Relaxed surfaces of Co3Pd (P63/mmc)

Miller indices refer to the conventional cell with roughly a = 5.2 Å, c = 4.1 Å. A slab's termination, or an adsorbate's site, needn't be the most stable one. Unless it was free, the lattice is the bulk crystal's, which may come from another functional.

A (0001) slab (12 Co and 4 Pd atoms, net moment 23.5 μB), relaxed in RPBE:
16
Lattice="5.2639 0 0 -2.6319 4.5587 0 0 0 20.5397" pbc="T T F"
Pd 2.632 1.52 7.076
Co 0 1.437 7.216
Co -1.387 3.84 7.216
Co 1.387 3.84 7.216
Co 1.24 0.716 9.182
Co 4.023 0.716 9.182
Co 2.632 3.126 9.182
Pd 0 3.039 9.281
Pd 2.632 1.52 11.258
Co 0 1.432 11.357
Co -1.392 3.843 11.357
Co 1.392 3.843 11.357
Co 1.245 0.719 13.324
Co 4.019 0.719 13.324
Co 2.632 3.121 13.324
Pd 0 3.039 13.463

A (0001) slab with H added as an adsorbate (12 Co, 1 H and 4 Pd atoms, net moment 23.9 μB), relaxed in RPBE with the first 8 atoms held:
17
Lattice="5.2639 0 0 -2.6319 4.5587 0 0 0 20.5397" pbc="T T F"
Pd 2.632 1.52 5.826
Co 0 1.437 5.966
Co -1.387 3.84 5.966
Co 1.387 3.84 5.966
Co 1.24 0.716 7.932
Co 4.023 0.716 7.932
Co 2.632 3.126 7.932
Pd 0 3.039 8.031
Pd 2.632 1.519 10.044
Co 0 1.427 10.105
Co -1.396 3.845 10.105
Co 1.396 3.845 10.105
Co 1.251 0.722 12.096
Co 4.013 0.722 12.096
Co 2.632 3.113 12.096
Pd 0 3.039 12.174
H -2.632 4.558 13.093

A (0001) slab with H added as an adsorbate (12 Co, 1 H and 4 Pd atoms, net moment 24.1 μB), relaxed in RPBE with the first 8 atoms held:
17
Lattice="5.2639 0 0 -2.6319 4.5587 0 0 0 20.5397" pbc="T T F"
Pd 2.632 1.52 5.826
Co 0 1.437 5.966
Co -1.387 3.84 5.966
Co 1.387 3.84 5.966
Co 1.24 0.716 7.932
Co 4.023 0.716 7.932
Co 2.632 3.126 7.932
Pd 0 3.039 8.031
Pd 2.632 1.52 9.991
Co 0 1.431 10.115
Co -1.392 3.843 10.115
Co 1.392 3.843 10.115
Co 1.24 0.716 12.104
Co 4.023 0.716 12.104
Co 2.632 3.126 12.104
Pd 0 3.039 12.202
H 2.632 1.52 12.915
